Relaxed crystal structures

Ho5In3 (I4/mcm), relaxed in r2SCAN:
{"group": "I4/mcm", "cell": {"a": 12.134, "c": 5.974}, "sites": [["Ho", "4b", 0, 0.5, 0.25], ["Ho", "16k", 0.0827, 0.2193, 0], ["In", "4a", 0, 0, 0.25], ["In", "8h", 0.1611, 0.6611, 0]]}

Ho5In3 (P63/mcm), relaxed in r2SCAN:
{"group": "P6_3/mcm", "cell": {"a": 8.977, "c": 6.53}, "sites": [["Ho", "4d", "1/3", "2/3", 0], ["Ho", "6g", 0.2378, 0, 0.25], ["In", "6g", 0.5991, 0, 0.25]]}

Ho5In3 (I4/mcm), relaxed in r2SCAN:
{"group": "I4/mcm", "cell": {"a": 7.975, "c": 14.253}, "sites": [["Ho", "4c", 0, 0, 0], ["Ho", "16l", 0.1632, 0.6632, 0.1508], ["In", "4a", 0, 0, 0.25], ["In", "8h", 0.3695, 0.8695, 0]]}

Ho5In3 (C2/m), relaxed in r2SCAN:
{"group": "C2/m", "cell": {"a": 8.949, "b": 15.526, "c": 6.546, "beta": 91.28}, "sites": [["Ho", "4g", 0, 0.1492, 0], ["Ho", "4h", 0, 0.1819, 0.5], ["Ho", "4i", 0.2683, 0, 0.2565], ["Ho", "8j", 0.1217, 0.3816, 0.2454], ["In", "4i", 0.0955, 0, 0.7004], ["In", "8j", 0.2005, 0.2985, 0.7811]]}

Ho5In3 (I4/mcm), relaxed in PBEsol:
{"group": "I4/mcm", "cell": {"a": 7.921, "c": 13.899}, "sites": [["Ho", "4c", 0, 0, 0], ["Ho", "16l", 0.1622, 0.6622, 0.1523], ["In", "4a", 0, 0, 0.25], ["In", "8h", 0.3685, 0.8685, 0]]}

Ho3In2 (I4/mcm), no spin, relaxed in r2SCAN:
{"group": "I4/mcm", "cell": {"a": 11.98, "c": 15.532}, "sites": [["Ho", "32m", 0.0663, 0.2037, 0.1357], ["Ho", "8h", 0.1693, 0.6693, 0], ["Ho", "8g", 0, 0.5, 0.1476], ["In", "16l", 0.175, 0.675, 0.2001], ["In", "8h", 0.3818, 0.8818, 0], ["In", "4c", 0, 0, 0], ["In", "4a", 0, 0, 0.25]]}

Ho5In3 (I4/m), relaxed in r2SCAN:
{"group": "I4/m", "cell": {"a": 11.994, "c": 15.728}, "sites": [["Ho", "2a", 0, 0, 0], ["Ho", "16i", 0.0658, 0.2094, 0.1457], ["Ho", "16i", 0.067, 0.798, 0.3665], ["Ho", "8h", 0.1648, 0.6791, 0], ["Ho", "8g", 0, 0.5, 0.1466], ["In", "16i", 0.1741, 0.6755, 0.1985], ["In", "8h", 0.3745, 0.8835, 0], ["In", "2b", 0, 0, 0.5], ["In", "4e", 0, 0, 0.2457]]}

Ho5In3 (Pbam), relaxed in r2SCAN:
{"group": "Pbam", "cell": {"a": 6.697, "b": 13.005, "c": 5.096}, "sites": [["Ho", "2c", 0, 0.5, 0], ["Ho", "4g", 0.1435, 0.2266, 0], ["Ho", "4h", 0.34, 0.393, 0.5], ["In", "2a", 0, 0, 0], ["In", "4h", 0.3801, 0.1485, 0.5]]}

Ho5In3 (Cmmm), relaxed in PBEsol:
{"group": "Cmmm", "cell": {"a": 9.756, "b": 8.744, "c": 4.876}, "sites": [["In", "2a", 0, 0, 0], ["Ho", "2b", 0.5, 0, 0], ["Ho", "4e", 0.25, 0.25, 0], ["In", "4h", 0.273, 0, 0.5], ["Ho", "4j", 0, 0.227, 0.5]]}

Ho5In3 (I422), relaxed in r2SCAN:
{"group": "I422", "cell": {"a": 11.966, "c": 15.646}, "sites": [["Ho", "2a", 0, 0, 0], ["Ho", "16k", 0.0675, 0.2092, 0.1173], ["Ho", "16k", 0.0672, 0.2018, 0.3838], ["Ho", "8j", 0.1692, 0.6692, 0.25], ["Ho", "8f", 0, 0.5, 0.1019], ["In", "16k", 0.1731, 0.6766, 0.0489], ["In", "8j", 0.3839, 0.8839, 0.25], ["In", "2b", 0, 0, 0.5], ["In", "4e", 0, 0, 0.2414]]}

Ho5In3 (Pbam), no spin, relaxed in r2SCAN:
{"group": "Pbam", "cell": {"a": 6.699, "b": 13.023, "c": 5.091}, "sites": [["Ho", "2a", 0, 0, 0], ["Ho", "4g", 0.1455, 0.2738, 0], ["Ho", "4h", 0.1574, 0.6074, 0.5], ["In", "2c", 0, 0.5, 0], ["In", "4h", 0.1176, 0.8514, 0.5]]}

Ho5In3 (P4/mbm), relaxed in r2SCAN:
{"group": "P4/mbm", "cell": {"a": 8.046, "c": 13.943}, "sites": [["Ho", "4g", 0.1739, 0.6739, 0], ["Ho", "4e", 0, 0, 0.1575], ["Ho", "8k", 0.1611, 0.6611, 0.3093], ["Ho", "4h", 0.3529, 0.8529, 0.5], ["In", "8k", 0.3711, 0.8711, 0.1539], ["In", "4e", 0, 0, 0.3944]]}
